Relaxed surfaces of SnGeTe2 (Cm)

Miller indices refer to the conventional cell with roughly a = 7.9 Å, b = 4.3 Å, c = 7.5 Å, beta = 108.4°. A slab's termination, or an adsorbate's site, needn't be the most stable one. Unless it was free, the lattice is the bulk crystal's, which may come from another functional.

A (111) slab (5 Ge, 5 Sn and 10 Te atoms), relaxed in r2SCAN with the first 4 atoms held:
20
Lattice="4.5067 0 0 -0.0207 8.6808 0 0 0 27.033" pbc="T T F"
Te 4.356 4.271 13.381
Te 4.379 0.097 13.504
Sn 2.351 6.526 13.608
Ge 2.458 2.156 13.652
Te 4.239 8.588 7.274
Sn 2.327 2.168 7.422
Te 4.281 4.442 7.403
Ge 2.417 6.503 7.576
Ge 0.114 4.347 10.206
Sn 0.024 0.018 10.283
Te 2.041 2.267 10.388
Te 2.042 6.444 10.351
Te 2.116 2.105 16.622
Sn 0.08 4.35 16.623
Ge 0.184 0.006 16.742
Te 2.114 6.615 16.721
Ge 2.525 6.539 19.493
Sn 2.44 2.202 19.612
Te 4.362 8.629 19.582
Te 4.35 4.465 19.689

A (010) slab (7 Ge, 7 Sn and 14 Te atoms), relaxed in r2SCAN:
28
Lattice="7.5221 0 0 2.521 7.4907 0 0 0 27.2795" pbc="T T F"
Sn 7.35 0.131 7.244
Te 2.722 2.19 7.193
Te 7.515 6.011 7.159
Ge 4.864 3.766 7.434
Ge 3.734 0.148 9.031
Sn 8.771 3.938 9.157
Te 3.919 5.899 9.164
Te 6.261 2.171 9.269
Te 2.681 2.156 11.508
Te 7.541 5.993 11.494
Sn 10.013 7.456 11.531
Ge 4.915 3.603 11.608
Te 6.261 2.129 13.64
Sn 8.775 3.877 13.64
Te 3.971 5.785 13.64
Ge 6.292 7.479 13.64
Ge 4.915 3.603 15.671
Sn 10.013 7.456 15.748
Te 2.681 2.156 15.771
Te 7.541 5.993 15.786
Te 6.261 2.171 18.01
Sn 8.771 3.938 18.122
Te 3.919 5.899 18.116
Ge 3.734 0.148 18.249
Ge 4.864 3.766 19.846
Sn 7.35 0.131 20.036
Te 2.722 2.19 20.087
Te 7.515 6.011 20.121

A (10-1) slab (5 Ge, 5 Sn and 10 Te atoms), relaxed in r2SCAN with the first 4 atoms held:
20
Lattice="4.3332 0 0 0 9.0067 0 0 0 27.1002" pbc="T T F"
Te 0 8.718 13.396
Te 0 4.386 13.511
Sn 2.167 1.801 13.618
Ge 2.167 6.236 13.704
Te 0 4.284 7.247
Sn 2.167 6.304 7.386
Te 0 8.998 7.435
Ge 2.167 1.783 7.633
Ge 0 8.583 10.225
Sn 0 4.144 10.265
Te 2.167 2.033 10.394
Te 2.167 6.714 10.358
Te 2.167 6.447 16.622
Sn 0 8.559 16.606
Te 2.167 2.127 16.767
Ge 0 4.012 16.811
Ge 2.167 1.669 19.537
Te 0 4.211 19.629
Sn 2.167 6.224 19.617
Te 0 8.91 19.694

A (20-1) slab (4 Ge, 4 Sn and 8 Te atoms), relaxed in r2SCAN with the first 6 atoms held:
16
Lattice="4.3332 0 0 2.1666 7.2962 0 0 0 28.5198" pbc="T T F"
Te 2.167 4.489 11.696
Ge 4.333 2.379 13.039
Te 2.167 0.625 13.657
Sn 2.167 5.631 14.863
Te 4.333 3.648 15.557
Ge 2.167 1.538 16.9
Sn 4.335 0.04 7.224
Te 4.335 5.459 7.844
Ge 2.167 3.26 9.244
Te 4.334 1.497 9.854
Sn 4.333 6.469 10.904
Te 2.167 7.073 17.571
Sn 4.33 4.65 18.677
Te 2.163 2.773 19.393
Ge 4.333 0.388 20.367
Te 4.333 6.135 21.209
